Relaxed surfaces of HgCd3Se4 (P-43m)

Miller indices refer to the conventional cell with roughly a = 6.2 Å. A slab's termination, or an adsorbate's site, needn't be the most stable one. Unless it was free, the lattice is the bulk crystal's, which may come from another functional.

A (100) slab with O added as an adsorbate (6 Cd, 2 Hg, 1 O and 8 Se atoms), relaxed in r2SCAN+rVV10 with the first 11 atoms held:
17
Lattice="6.1123 0 0 0 6.1123 0 0 0 26.6045" pbc="T T F"
Cd 3.056 0 7.294
Se 4.771 1.757 7.391
Se 1.341 4.355 7.391
Hg 0 0 8.942
Cd 3.056 3.056 8.996
Se 1.572 1.489 10.535
Se 4.54 4.623 10.535
Cd 0 3.056 11.958
Cd 3.056 0 12.147
Se 4.623 1.572 13.57
Se 1.489 4.54 13.57
Cd 3.197 3.279 15.06
Hg 0.026 6.101 15.164
O 2.859 1.988 16.794
Se 4.439 4.85 16.809
Cd 5.632 2.673 17.129
Se 1.464 1.005 17.226

A (100) slab with O added as an adsorbate (6 Cd, 2 Hg, 1 O and 8 Se atoms), relaxed in r2SCAN+rVV10 with the first 11 atoms held:
17
Lattice="6.1123 0 0 0 6.1123 0 0 0 26.6045" pbc="T T F"
Cd 3.056 0 7.294
Se 4.771 1.757 7.391
Se 1.341 4.355 7.391
Hg 0 0 8.942
Cd 3.056 3.056 8.996
Se 1.572 1.489 10.535
Se 4.54 4.623 10.535
Cd 0 3.056 11.958
Cd 3.056 0 12.147
Se 4.623 1.572 13.57
Se 1.489 4.54 13.57
Cd 3.194 3.229 15.055
Hg 5.93 5.911 15.23
Se 1.746 1.383 16.425
Se 4.25 4.768 16.908
Cd 5.955 2.958 16.96
O 2.577 0.905 17.808

A (100) slab with S added as an adsorbate (6 Cd, 2 Hg, 1 S and 8 Se atoms), relaxed in r2SCAN+rVV10 with the first 11 atoms held:
17
Lattice="6.1123 0 0 0 6.1123 0 0 0 26.6045" pbc="T T F"
Cd 3.056 0 7.294
Se 4.771 1.757 7.391
Se 1.341 4.355 7.391
Hg 0 0 8.942
Cd 3.056 3.056 8.996
Se 1.572 1.489 10.535
Se 4.54 4.623 10.535
Cd 0 3.056 11.958
Cd 3.056 0 12.147
Se 4.623 1.572 13.57
Se 1.489 4.54 13.57
Cd 3.113 3.143 15.103
Hg 5.946 6.006 15.165
Se 1.974 1.056 16.342
Se 4.346 4.73 16.835
Cd 6.015 3.127 17.662
S 1.513 1.619 18.467

A (100) slab (6 Cd, 2 Hg and 8 Se atoms), relaxed in r2SCAN+rVV10 with the first 11 atoms held:
16
Lattice="6.1123 0 0 0 6.1123 0 0 0 26.6045" pbc="T T F"
Cd 3.056 0 7.294
Se 4.771 1.757 7.391
Se 1.341 4.355 7.391
Hg 0 0 8.942
Cd 3.056 3.056 8.996
Se 1.572 1.489 10.535
Se 4.54 4.623 10.535
Cd 0 3.056 11.958
Cd 3.056 0 12.147
Se 4.623 1.572 13.57
Se 1.489 4.54 13.57
Cd 3.055 3.055 15.107
Hg 0 6.111 15.164
Se 1.752 1.347 16.714
Se 4.35 4.776 16.711
Cd 6.107 3.062 16.808

A (100) slab with Cd2Hg2Se4 beyond the crystal's formula (5 Cd, 3 Hg and 8 Se atoms), relaxed in r2SCAN+rVV10:
16
Lattice="6.1133 0 0 0 6.1133 0 0 0 26.6066" pbc="T T F"
Hg 0 0 8.5
Se 1.729 1.729 8.648
Se 4.385 4.385 8.648
Cd 3.057 0 10.228
Cd 0 3.057 10.228
Se 4.582 1.532 11.765
Se 1.532 4.582 11.765
Hg 0 0 13.303
Cd 3.057 3.057 13.303
Se 1.532 1.532 14.841
Se 4.582 4.582 14.841
Cd 3.057 0 16.379
Cd 0 3.057 16.379
Se 4.385 1.729 17.958
Se 1.729 4.385 17.958
Hg 0 0 18.107

A (100) slab with CdHg3Se6 beyond the crystal's formula (10 Cd, 6 Hg and 18 Se atoms), relaxed in r2SCAN+rVV10:
34
Lattice="8.6455 0 0 0 8.6455 0 0 0 29.6833" pbc="T T F"
Se 2.358 4.383 8.376
Hg 4.665 4.401 9.184
Hg 0.169 0.145 9.997
Se 6.369 0.143 10.132
Se 2.621 0.153 10.124
Se 6.912 4.44 10.143
Se 1.622 4.455 10.633
Cd 6.627 2.305 11.725
Cd 6.595 6.601 11.684
Cd 2.354 2.181 11.841
Cd 2.397 6.74 11.794
Se 0.129 6.617 13.232
Se 0.12 2.256 13.319
Se 4.512 2.261 13.332
Se 4.517 6.63 13.327
Hg 0.056 0.056 14.842
Hg 4.433 4.433 14.842
Cd 0.118 4.47 14.781
Cd 4.47 0.118 14.902
Se 2.256 0.12 16.364
Se 2.261 4.512 16.351
Se 6.63 4.517 16.356
Se 6.617 0.129 16.452
Cd 2.181 2.354 17.843
Cd 6.74 2.397 17.889
Cd 2.305 6.627 17.958
Cd 6.601 6.595 17.999
Se 4.455 1.622 19.05
Se 4.44 6.912 19.541
Se 0.153 2.621 19.56
Se 0.143 6.369 19.551
Hg 0.145 0.169 19.687
Hg 4.401 4.665 20.499
Se 4.383 2.358 21.307

A (100) slab with Hg2Se4 beyond the crystal's formula (12 Cd, 6 Hg and 20 Se atoms), relaxed in r2SCAN+rVV10:
38
Lattice="6.1133 0 0 0 12.2266 0 0 0 29.6833" pbc="T T F"
Se 0.818 8.302 7.445
Se 5.296 10.038 7.445
Cd 3.057 9.17 8.752
Hg 0.264 6.541 9.447
Hg 5.849 11.799 9.447
Se 4.459 1.61 9.981
Se 1.654 4.503 9.981
Se 4.363 7.707 10.555
Se 1.751 10.633 10.555
Cd 0 3.057 11.481
Cd 3.205 0.256 11.848
Cd 2.909 5.858 11.848
Cd 0 9.17 11.972
Se 1.487 1.66 13.238
Se 4.626 4.453 13.238
Se 1.543 7.561 13.369
Se 4.57 10.779 13.369
Hg 0 0.14 14.842
Cd 3.057 3.057 14.842
Hg 0 5.974 14.842
Cd 3.057 9.17 14.842
Se 4.57 7.561 16.314
Se 1.543 10.779 16.314
Se 4.626 1.66 16.446
Se 1.487 4.453 16.446
Cd 0 9.17 17.711
Cd 2.909 0.256 17.836
Cd 3.205 5.858 17.836
Cd 0 3.057 18.202
Se 1.751 7.707 19.128
Se 4.363 10.633 19.128
Se 1.654 1.61 19.703
Se 4.459 4.503 19.703
Hg 5.849 6.541 20.237
Hg 0.264 11.799 20.237
Cd 3.057 9.17 20.931
Se 5.296 8.302 22.239
Se 0.818 10.038 22.239

A (100) slab (9 Cd, 3 Hg and 12 Se atoms), relaxed in r2SCAN+rVV10 with the first 14 atoms held:
24
Lattice="6.1133 0 0 0 6.1133 0 0 0 32.72" pbc="T T F"
Se 4.575 1.538 11.765
Se 1.538 4.575 11.765
Hg 0 0 13.303
Cd 3.057 3.057 13.303
Se 1.538 1.538 14.842
Se 4.575 4.575 14.842
Cd 3.057 0 16.36
Cd 0 3.057 16.36
Se 4.575 1.538 17.878
Se 1.538 4.575 17.878
Hg 0 0 19.417
Cd 3.057 3.057 19.417
Se 1.538 1.538 20.955
Se 4.575 4.575 20.955
Hg 0 0 8.495
Se 1.728 1.728 8.647
Se 4.385 4.385 8.647
Cd 3.057 0 10.227
Cd 0 3.057 10.227
Cd 3.057 0 22.495
Cd 0 3.057 22.495
Se 4.788 1.325 24.06
Se 1.325 4.788 24.06
Cd 3.057 3.057 24.187

A (100) slab (9 Cd, 3 Hg and 12 Se atoms), relaxed in r2SCAN+rVV10:
24
Lattice="6.1133 0 0 0 6.1133 0 0 0 32.72" pbc="T T F"
Cd 3.057 0 8.555
Se 4.771 1.757 8.64
Se 1.342 4.356 8.64
Hg 0 0 10.191
Cd 3.057 3.057 10.245
Se 1.557 1.504 11.783
Se 4.556 4.609 11.783
Cd 0 3.057 13.25
Cd 3.057 0 13.354
Se 4.595 1.558 14.821
Se 1.519 4.555 14.821
Hg 0 0 16.36
Cd 3.057 3.057 16.36
Se 1.558 1.519 17.899
Se 4.555 4.595 17.899
Cd 0 3.057 19.366
Cd 3.057 0 19.47
Se 4.609 1.557 20.937
Se 1.504 4.556 20.937
Hg 0 0 22.529
Cd 3.057 3.057 22.475
Se 1.757 1.342 24.08
Se 4.356 4.771 24.08
Cd 0 3.057 24.165

A (110) slab (9 Cd, 3 Hg and 12 Se atoms), relaxed in r2SCAN+rVV10 with the first 8 atoms held:
24
Lattice="6.1133 0 0 0 8.6455 0 0 0 25.2011" pbc="T T F"
Se 1.538 0 11.541
Cd 3.057 2.161 11.527
Se 1.538 4.323 11.513
Cd 3.057 6.484 11.527
Cd 0 0 13.688
Se 4.575 2.147 13.688
Hg 0 4.323 13.688
Se 4.575 6.498 13.688
Se 1.477 0 6.96
Se 1.417 4.323 7.041
Cd 2.662 2.172 7.735
Cd 2.662 6.473 7.735
Hg 0.161 0 9.221
Cd 0.046 4.323 9.284
Se 4.639 2.148 9.409
Se 4.639 6.498 9.409
Se 1.584 0 15.803
Se 1.613 4.323 15.812
Cd 3.133 2.148 15.942
Cd 3.133 6.497 15.942
Hg 5.672 0 17.471
Cd 5.73 4.323 17.451
Se 4.488 2.184 18.191
Se 4.488 6.462 18.191

A (310) slab (18 Cd, 6 Hg and 24 Se atoms), relaxed in r2SCAN+rVV10 with the first 24 atoms held:
48
Lattice="6.1133 0 0 0 19.332 0 0 0 28.879" pbc="T T F"
Cd 3.057 4.833 12.023
Se 4.575 9.679 12.029
Cd 3.057 14.499 12.023
Se 4.575 19.319 12.017
Hg 0 1.933 12.99
Se 1.538 6.76 13.002
Cd 0 11.599 12.99
Se 1.538 16.439 12.977
Se 4.575 13.52 13.95
Se 4.575 3.879 13.963
Cd 3.057 8.699 13.956
Cd 3.057 18.365 13.956
Se 1.538 0.96 14.935
Cd 0 5.8 14.923
Se 1.538 10.639 14.91
Hg 0 15.466 14.923
Cd 3.057 2.9 15.889
Se 4.575 7.72 15.883
Cd 3.057 12.566 15.889
Se 4.575 17.411 15.896
Se 1.538 4.839 16.843
Cd 0 0 16.856
Hg 0 9.666 16.856
Se 1.538 14.493 16.869
Se 4.346 2.006 8.075
Hg 6.067 0.305 8.448
Se 1.677 18.025 9.093
Cd 5.58 3.667 9.712
Se 4.324 5.861 9.923
Se 4.368 15.602 9.954
Cd 2.975 0.791 10.07
Hg 0.003 13.927 10.379
Se 1.55 2.844 11.01
Se 1.744 12.359 11.079
Cd 6.063 17.337 11.065
Hg 5.626 7.423 11.498
Cd 2.6 7.066 17.402
Se 4.802 2.137 17.785
Cd 3.006 16.498 17.818
Se 4.53 11.651 17.878
Cd 3.052 0.569 18.473
Cd 6.004 13.692 18.787
Se 1.307 18.224 18.915
Se 1.24 8.582 18.971
Cd 2.45 10.799 19.189
Se 4.711 15.777 19.776
Cd 2.977 14.145 20.362
Se 1.229 12.477 20.796

A (100) slab (12 Cd, 4 Hg and 16 Se atoms), relaxed in r2SCAN+rVV10 with the first 10 atoms held:
32
Lattice="6.1133 0 0 0 6.1133 0 0 0 38.8333" pbc="T T F"
Cd 3.057 0 16.36
Cd 0 3.057 16.36
Se 4.575 1.538 17.878
Se 1.538 4.575 17.878
Hg 0 0 19.417
Cd 3.057 3.057 19.417
Se 1.538 1.538 20.955
Se 4.575 4.575 20.955
Cd 3.057 0 22.473
Cd 0 3.057 22.473
Hg 0 0 8.502
Se 1.73 1.73 8.648
Se 4.384 4.384 8.648
Cd 3.057 0 10.228
Cd 0 3.057 10.228
Se 4.599 1.515 11.766
Se 1.515 4.599 11.766
Cd 3.057 3.057 13.254
Hg 0 0 13.359
Se 1.556 1.556 14.841
Se 4.558 4.558 14.841
Se 4.601 1.512 23.99
Se 1.512 4.601 23.99
Cd 3.057 3.057 25.451
Hg 0 0 25.606
Se 1.573 1.573 27.061
Se 4.541 4.541 27.061
Cd 3.057 0 28.6
Cd 0 3.057 28.6
Se 4.791 1.322 30.163
Se 1.322 4.791 30.163
Cd 3.057 3.057 30.276

A (310) slab (27 Cd, 9 Hg and 36 Se atoms), relaxed in r2SCAN+rVV10 with the first 24 atoms held:
72
Lattice="6.1133 0 0 0 19.332 0 0 0 34.6786" pbc="T T F"
Se 1.538 0.96 14.935
Cd 0 5.8 14.923
Se 1.538 10.639 14.91
Hg 0 15.466 14.923
Cd 3.057 2.9 15.889
Se 4.575 7.72 15.883
Cd 3.057 12.566 15.889
Se 4.575 17.411 15.896
Se 1.538 4.839 16.843
Cd 0 0 16.856
Hg 0 9.666 16.856
Se 1.538 14.493 16.869
Se 4.575 1.921 17.816
Cd 3.057 6.766 17.823
Se 4.575 11.612 17.829
Cd 3.057 16.432 17.823
Hg 0 3.866 18.789
Se 1.538 8.693 18.802
Cd 0 13.532 18.789
Se 1.538 18.372 18.777
Se 4.575 15.453 19.749
Cd 3.057 0.967 19.756
Se 4.575 5.812 19.762
Cd 3.057 10.633 19.756
Se 4.32 2.089 8.14
Hg 6.046 0.388 8.509
Se 1.661 18.105 9.135
Cd 5.579 3.751 9.749
Se 4.402 5.997 9.928
Se 4.362 15.626 10.004
Cd 2.959 0.861 10.14
Hg 0.001 13.945 10.383
Se 1.749 12.348 11.008
Se 1.515 2.905 11.087
Cd 6.067 17.357 11.105
Hg 5.653 7.605 11.573
Se 4.416 9.841 11.827
Cd 3.004 4.971 11.899
Se 4.595 0.033 12.046
Cd 3.072 14.426 12.052
Cd 0.048 11.476 12.908
Se 1.554 6.843 13.049
Se 1.549 16.411 12.99
Hg 6.067 2.017 13.116
Se 4.486 3.962 13.914
Cd 3.184 8.843 13.908
Cd 3.056 18.352 13.947
Se 4.642 13.469 13.953
Se 1.606 2.941 20.741
Hg 0 17.415 20.734
Cd 0.138 7.574 20.775
Se 1.458 12.499 20.758
Se 4.601 9.569 21.627
Cd 3.034 14.428 21.603
Se 4.572 0.03 21.686
Cd 3.109 4.959 21.777
Cd 0.005 1.997 22.625
Se 1.54 16.357 22.655
Hg 0.022 11.402 22.788
Se 1.38 6.606 22.854
Cd 2.638 8.816 23.139
Se 4.533 13.481 23.587
Cd 2.992 18.394 23.577
Se 4.798 4.068 23.661
Cd 3.038 2.463 24.251
Cd 5.965 15.528 24.53
Se 1.286 0.786 24.665
Se 1.364 10.369 24.795
Cd 2.485 12.651 24.948
Se 4.689 17.62 25.529
Cd 2.933 16.007 26.101
Se 1.212 14.305 26.531

A (211) slab (30 Cd, 10 Hg and 40 Se atoms), relaxed in r2SCAN+rVV10 with the first 32 atoms held:
80
Lattice="8.6455 0 0 0 21.1772 0 0 0 25.6109" pbc="T T F"
Cd 2.161 7.059 10.934
Cd 6.484 7.059 10.934
Se 2.147 9.7 10.925
Se 6.498 9.7 10.925
Cd 2.161 17.648 10.934
Cd 6.484 17.648 10.934
Se 2.147 20.289 10.925
Se 6.498 20.289 10.925
Cd 0 0 12.182
Hg 4.323 0 12.182
Se 0 2.641 12.198
Se 4.323 2.664 12.182
Cd 0 10.589 12.182
Hg 4.323 10.589 12.182
Se 0 13.23 12.198
Se 4.323 13.253 12.182
Cd 2.161 3.53 13.429
Cd 6.484 3.53 13.429
Se 2.176 6.171 13.421
Se 6.47 6.171 13.421
Cd 2.161 14.118 13.429
Cd 6.484 14.118 13.429
Se 2.176 16.759 13.421
Se 6.47 16.759 13.421
Hg 0 7.059 14.677
Cd 4.323 7.059 14.677
Se 0 9.724 14.677
Se 4.323 9.7 14.694
Hg 0 17.648 14.677
Cd 4.323 17.648 14.677
Se 0 20.312 14.677
Se 4.323 20.289 14.694
Se 4.342 9.937 6.984
Se 0.019 9.987 6.989
Se 4.304 20.526 6.984
Se 8.627 20.575 6.989
Se 2.145 2.798 8.192
Se 6.422 2.8 8.197
Hg 4.332 7.853 8.212
Se 2.224 13.388 8.197
Se 6.5 13.387 8.192
Hg 4.314 18.441 8.212
Cd 0.017 7.928 8.272
Cd 8.629 18.517 8.272
Cd 2.143 0.204 8.379
Cd 6.466 0.206 8.377
Cd 2.179 10.795 8.377
Cd 6.503 10.792 8.379
Hg 8.606 2.986 9.546
Hg 0.04 13.574 9.546
Cd 4.278 3.14 9.594
Cd 4.367 13.729 9.594
Se 0.002 6.001 9.795
Se 4.324 5.986 9.813
Se 4.322 16.574 9.813
Se 8.644 16.589 9.795
Se 1.64 2.66 15.919
Se 5.962 2.666 15.884
Se 7.006 13.249 15.919
Se 2.684 13.254 15.884
Cd 6.519 0.08 15.986
Cd 6.457 10.577 16.005
Cd 2.126 10.668 15.986
Cd 2.188 21.165 16.005
Cd 7.91 4.078 16.597
Cd 0.735 14.666 16.597
Hg 3.301 4.355 16.702
Hg 5.345 14.944 16.702
Se 4.958 6.145 17.145
Se 3.687 16.734 17.145
Se 0.605 6.147 17.152
Se 8.041 16.735 17.152
Cd 4.065 8.433 18.011
Cd 8.418 8.444 18.035
Cd 0.228 19.032 18.035
Cd 4.581 19.022 18.011
Se 1.97 9.807 18.472
Se 6.285 9.776 18.488
Se 2.36 20.364 18.488
Se 6.675 20.396 18.472

A (211) slab (15 Cd, 5 Hg and 20 Se atoms), relaxed in r2SCAN+rVV10 with the first 12 atoms held:
40
Lattice="8.6455 0 0 0 10.5886 0 0 0 26.8669" pbc="T T F"
Cd 2.161 0 12.19
Cd 6.484 0 12.19
Se 2.147 2.641 12.182
Se 6.498 2.641 12.182
Cd 0 3.53 13.438
Hg 4.323 3.53 13.438
Se 4.323 6.194 13.438
Se 0 6.171 13.454
Cd 2.161 7.059 14.685
Cd 6.484 7.059 14.685
Se 2.176 9.7 14.677
Se 6.47 9.7 14.677
Se 2.121 9.94 7.121
Se 4.326 2.884 8.232
Se 8.56 2.871 8.257
Cd 2.032 7.881 8.442
Cd 0.365 0.447 8.774
Hg 3.913 0.489 8.859
Se 6.37 6.252 9.307
Cd 2.116 3.429 9.563
Cd 6.45 3.586 9.671
Se 2.058 6.06 10.087
Cd 4.452 6.896 10.912
Se 8.637 9.639 10.943
Hg 8.153 6.849 10.992
Se 4.324 9.616 10.965
Se 0.115 2.645 15.934
Se 4.262 2.647 15.962
Cd 4.346 10.582 15.989
Hg 8.619 10.518 16.084
Cd 6.532 3.723 16.612
Se 1.91 6.023 17.118
Se 6.215 6.218 17.219
Cd 2.194 3.323 17.567
Cd 8.421 7.42 17.821
Hg 3.627 7.665 17.88
Se 4.576 9.831 18.538
Se 8.546 9.828 18.608
Cd 2.238 0.344 19.127
Se 2.217 2.705 19.978

A (211) slab (24 Cd, 8 Hg and 32 Se atoms), relaxed in r2SCAN+rVV10 with the first 12 atoms held:
64
Lattice="8.6455 0 0 0 10.5886 0 0 0 34.3542" pbc="T T F"
Hg 0 0 15.933
Cd 4.323 0 15.933
Se 4.323 2.641 15.95
Se 0 2.664 15.933
Cd 2.161 3.53 17.181
Cd 6.484 3.53 17.181
Se 2.147 6.171 17.173
Se 6.498 6.171 17.173
Cd 0 7.059 18.429
Hg 4.323 7.059 18.429
Se 0 9.7 18.445
Se 4.323 9.724 18.429
Se 2.06 9.937 7.202
Se 4.325 2.875 8.16
Se 8.535 2.939 8.178
Cd 1.848 7.975 8.668
Cd 0.327 0.544 8.813
Hg 3.873 0.502 8.88
Cd 2.115 3.551 9.404
Se 6.432 6.346 9.373
Cd 6.419 3.662 9.572
Se 2.046 6.077 10.225
Se 8.626 9.589 10.892
Cd 4.457 6.943 10.957
Se 4.31 9.659 11.01
Hg 8.051 6.606 11.262
Se 2.117 2.627 12.029
Cd 6.532 0.076 12.109
Se 6.484 2.709 12.088
Cd 2.077 10.567 12.194
Cd 0.012 3.443 13.404
Hg 4.254 3.399 13.388
Se 4.397 6.12 13.465
Se 0.013 6.115 13.673
Se 6.472 9.757 14.625
Cd 2.286 7.076 14.68
Cd 6.452 7.133 14.737
Se 2.175 9.705 14.682
Se 6.473 2.604 19.642
Cd 2.162 0.011 19.674
Se 2.172 2.652 19.68
Cd 6.484 10.541 19.73
Cd 4.358 3.501 20.916
Hg 8.607 3.479 20.944
Se 4.219 6.153 20.934
Se 8.613 6.165 20.906
Cd 6.42 7.103 22.006
Cd 2.073 7.073 22.223
Se 2.207 9.711 22.163
Se 6.507 9.73 22.244
Se 4.464 2.647 23.42
Se 8.613 2.643 23.465
Cd 0.091 10.577 23.487
Hg 4.286 10.542 23.657
Cd 2.24 3.745 24.08
Se 6.246 6.039 24.493
Se 1.897 6.219 24.739
Cd 6.539 3.377 25.055
Cd 4.134 7.399 25.291
Hg 7.915 7.68 25.33
Se 0.265 9.81 26.036
Se 4.249 9.791 26.149
Cd 6.584 0.354 26.609
Se 6.535 2.716 27.454
